Relaxed surfaces of NaMgClBr2 (Pnma)

Miller indices refer to the conventional cell with roughly a = 7.3 Å, b = 9.7 Å, c = 6.9 Å. A slab's termination, or an adsorbate's site, needn't be the most stable one. Unless it was free, the lattice is the bulk crystal's, which may come from another functional.

A (010) slab (16 Br, 8 Cl, 8 Mg and 8 Na atoms), relaxed in r2SCAN with the first 20 atoms held:
40
Lattice="6.9297 0 0 0 7.3338 0 0 0 32.2313" pbc="T T F"
Cl 0.758 0.258 12.226
Na 0.034 3.006 12.226
Cl 2.707 3.925 12.226
Na 3.431 6.673 12.226
Br 4.706 1.361 14.08
Br 5.689 5.027 14.08
Mg 0 0 14.634
Mg 3.465 3.667 14.634
Br 1.241 2.306 15.189
Br 2.224 5.973 15.189
Na 3.499 0.661 17.042
Cl 4.222 3.408 17.042
Na 6.896 4.328 17.042
Cl 6.172 7.075 17.042
Br 1.241 2.306 18.896
Br 2.224 5.973 18.896
Mg 0 0 19.45
Mg 3.465 3.667 19.45
Br 4.706 1.361 20.005
Br 5.689 5.027 20.005
Cl 4.223 3.399 7.475
Cl 6.171 7.066 7.475
Na 3.712 0.757 7.814
Na 6.683 4.424 7.814
Br 1.259 2.291 9.155
Br 2.206 5.958 9.155
Mg 6.901 0.021 9.778
Mg 3.494 3.687 9.778
Br 4.718 1.393 10.487
Br 5.677 5.06 10.487
Cl 0.858 0.292 21.824
Cl 2.607 3.959 21.824
Na 6.818 3.048 22.053
Na 3.577 6.715 22.053
Br 4.81 1.471 23.868
Br 5.585 5.138 23.868
Mg 3.259 3.625 24.114
Mg 0.206 7.292 24.114
Br 1.268 2.205 24.992
Br 2.197 5.872 24.992

A (100) slab (16 Br, 8 Cl, 8 Mg and 8 Na atoms), relaxed in r2SCAN:
40
Lattice="6.9297 0 0 0 9.6324 0 0 0 28.5418" pbc="T T F"
Br 2.034 5.086 7.302
Br 2.034 9.363 7.302
Na 3.049 2.408 8.239
Cl 6.169 7.224 8.452
Na 3.418 7.224 8.906
Mg 0.145 4.964 8.951
Mg 0.145 9.485 8.951
Cl 0.496 2.408 9.102
Br 4.691 0.476 9.977
Br 4.691 4.34 9.977
Br 1.28 5.394 11.202
Br 1.28 9.055 11.202
Na 0.126 2.408 11.857
Cl 4.328 7.224 12.161
Mg 3.59 4.85 12.378
Mg 3.59 9.598 12.378
Cl 2.841 2.408 12.596
Na 0.015 7.224 13.214
Br 5.756 0.545 13.795
Br 5.756 4.271 13.795
Br 2.292 5.361 14.747
Br 2.292 9.087 14.747
Na 3.48 2.408 15.328
Cl 6.306 7.224 15.946
Mg 0.125 0.034 16.164
Mg 0.125 4.782 16.164
Cl 0.863 2.408 16.381
Na 3.59 7.224 16.685
Br 4.745 0.577 17.34
Br 4.745 4.239 17.34
Br 1.226 5.293 18.565
Br 1.226 9.156 18.565
Cl 3.961 7.224 19.44
Mg 3.61 0.147 19.591
Na 6.883 2.408 19.636
Mg 3.61 4.669 19.591
Cl 2.704 2.408 20.09
Na 6.514 7.224 20.303
Br 5.499 0.27 21.24
Br 5.499 4.547 21.24

A (010) slab (16 Br, 8 Cl, 8 Mg and 8 Na atoms), relaxed in r2SCAN:
40
Lattice="6.9297 0 0 0 7.3338 0 0 0 34.0848" pbc="T T F"
Cl 4.177 3.552 7.378
Na 6.67 4.2 7.809
Br 1.897 5.91 8.946
Br 1.18 2.185 9.159
Mg 3.387 3.601 9.589
Mg 0.072 0.001 10.096
Br 4.76 1.355 10.355
Br 5.543 5.144 10.374
Na 6.897 3.041 12.146
Cl 2.661 3.929 12.128
Na 3.535 6.646 12.202
Cl 0.886 0.289 12.327
Br 4.716 1.369 14.068
Br 5.672 5.048 14.056
Mg 3.435 3.67 14.557
Mg -0.001 0.014 14.704
Br 1.239 2.328 15.202
Br 2.216 5.96 15.202
Na 3.492 0.677 17.023
Cl 4.232 3.417 17.014
Na 6.903 4.344 17.061
Cl 6.163 7.084 17.071
Br 1.249 2.293 18.883
Br 2.226 5.995 18.883
Mg 3.465 3.681 19.381
Mg 0.03 0.004 19.528
Br 4.723 1.381 20.028
Br 5.678 5.036 20.017
Cl 2.579 3.956 21.758
Na 6.859 2.979 21.883
Na 3.498 6.708 21.938
Cl 0.804 0.262 21.957
Br 4.852 1.478 23.71
Br 5.635 5.022 23.73
Mg 3.393 3.668 23.989
Mg 0.078 7.267 24.496
Br 2.285 5.851 24.926
Br 1.567 2.243 25.139
Na 3.724 0.533 26.276
Cl 6.217 7.219 26.707

A (120) slab (24 Br, 12 Cl, 12 Mg and 12 Na atoms), relaxed in r2SCAN with the first 22 atoms held:
60
Lattice="6.9297 0 0 0 17.5476 0 0 0 26.489" pbc="T T F"
Br 2.224 8.784 11.028
Br 5.689 7.384 11.436
Na 0.034 4.677 11.875
Br 2.224 16.948 11.955
Cl 4.222 13.787 12.096
Mg 0 0.843 12.238
Mg 0 9.616 12.238
Cl 2.707 5.445 12.38
Br 4.706 2.284 12.521
Na 6.896 14.556 12.601
Br 1.241 11.849 13.04
Br 4.706 10.449 13.449
Na 3.431 7.742 13.888
Br 1.241 2.466 13.968
Cl 6.172 16.852 14.109
Mg 3.465 3.908 14.251
Mg 3.465 12.681 14.251
Cl 0.758 8.511 14.393
Br 5.689 5.349 14.534
Na 3.499 0.073 14.614
Br 2.224 14.914 15.053
Br 5.689 13.514 15.461
Br 6.878 2.055 6.643
Br 0.957 10.851 7.079
Na 0.251 17.118 7.92
Cl 4.239 7.681 8.099
Br 4.655 13.698 8.295
Cl 2.845 16.879 8.379
Mg 6.841 3.633 8.481
Na 6.756 8.486 8.463
Mg 6.704 12.292 8.61
Br 1.15 5.787 8.832
Br 4.516 4.132 9.304
Br 1.27 13.858 9.93
Na 3.426 1.442 10.004
Mg 3.529 6.592 10.028
Mg 3.504 15.332 10.115
Cl 5.95 10.694 10.206
Cl 0.817 2.402 10.383
Br 5.734 16.848 10.414
Na 3.318 11.501 10.656
Na 6.783 10.797 15.833
Cl 4.282 2.348 16.106
Br 2.269 5.449 16.075
Cl 2.485 11.604 16.283
Mg 0.039 6.966 16.374
Na 6.891 3.308 16.485
Mg 0.064 15.706 16.461
Br 4.735 8.44 16.559
Br 1.051 0.618 17.185
Br 4.615 16.511 17.657
Mg 3.239 10.006 17.879
Mg 3.376 1.117 18.009
Na 3.291 13.812 18.026
Cl 6.31 5.419 18.11
Br 1.19 8.6 18.194
Cl 0.774 14.617 18.39
Na 3.715 5.18 18.569
Br 4.422 11.447 19.41
Br 3.413 2.696 19.846

A (101) slab (24 Br, 12 Cl, 12 Mg and 12 Na atoms), relaxed in r2SCAN with the first 20 atoms held:
60
Lattice="9.6324 0 0 0 10.0899 0 0 0 28.6187" pbc="T T F"
Cl 2.408 3.856 12.447
Br 5.371 1.672 12.493
Br 9.078 1.672 12.493
Cl 7.224 8.525 12.802
Mg 0 4.188 13.175
Mg 4.816 4.188 13.175
Mg 0 9.233 13.175
Mg 4.816 9.233 13.175
Cl 2.408 9.941 13.548
Cl 7.224 4.521 13.903
Br 0.555 6.704 13.857
Br 4.262 6.704 13.857
Na 7.224 7.025 15.215
Na 7.224 2.027 15.264
Br 0.555 3.364 15.661
Br 4.262 3.364 15.661
Br 5.371 9.772 15.726
Br 9.078 9.772 15.726
Na 2.408 1.019 16.123
Na 2.408 6.111 16.172
Cl 2.408 9.259 7.275
Br 5.303 6.953 7.351
Br 9.146 6.953 7.351
Cl 7.224 3.883 7.722
Mg 0.163 9.347 8.19
Mg 4.653 9.347 8.19
Mg 4.866 4.549 8.284
Mg 9.583 4.549 8.284
Cl 2.408 4.968 8.401
Cl 7.224 9.758 8.506
Br 0.426 1.907 8.62
Br 4.39 1.907 8.62
Na 7.224 2.081 9.963
Na 7.224 7.377 10.041
Br 0.564 8.672 10.636
Br 4.252 8.672 10.636
Br 5.379 5.061 10.738
Br 9.069 5.061 10.738
Na 2.408 1.414 11.008
Na 2.408 6.26 10.957
Br 5.372 6.456 17.501
Br 9.076 6.456 17.501
Cl 2.408 8.635 17.597
Cl 7.224 3.271 17.748
Mg 4.835 3.948 18.237
Mg 9.613 3.948 18.237
Mg 4.859 8.928 18.267
Mg 9.589 8.928 18.267
Cl 2.408 4.586 18.487
Br 0.495 1.377 18.924
Br 4.321 1.377 18.924
Cl 7.224 9.336 18.947
Na 7.224 1.981 20.118
Na 7.224 6.561 20.087
Na 2.408 0.096 20.625
Na 2.408 6.085 20.706
Br 5.275 4.379 20.754
Br 9.173 4.379 20.754
Br 0.395 8.198 20.788
Br 4.421 8.198 20.788
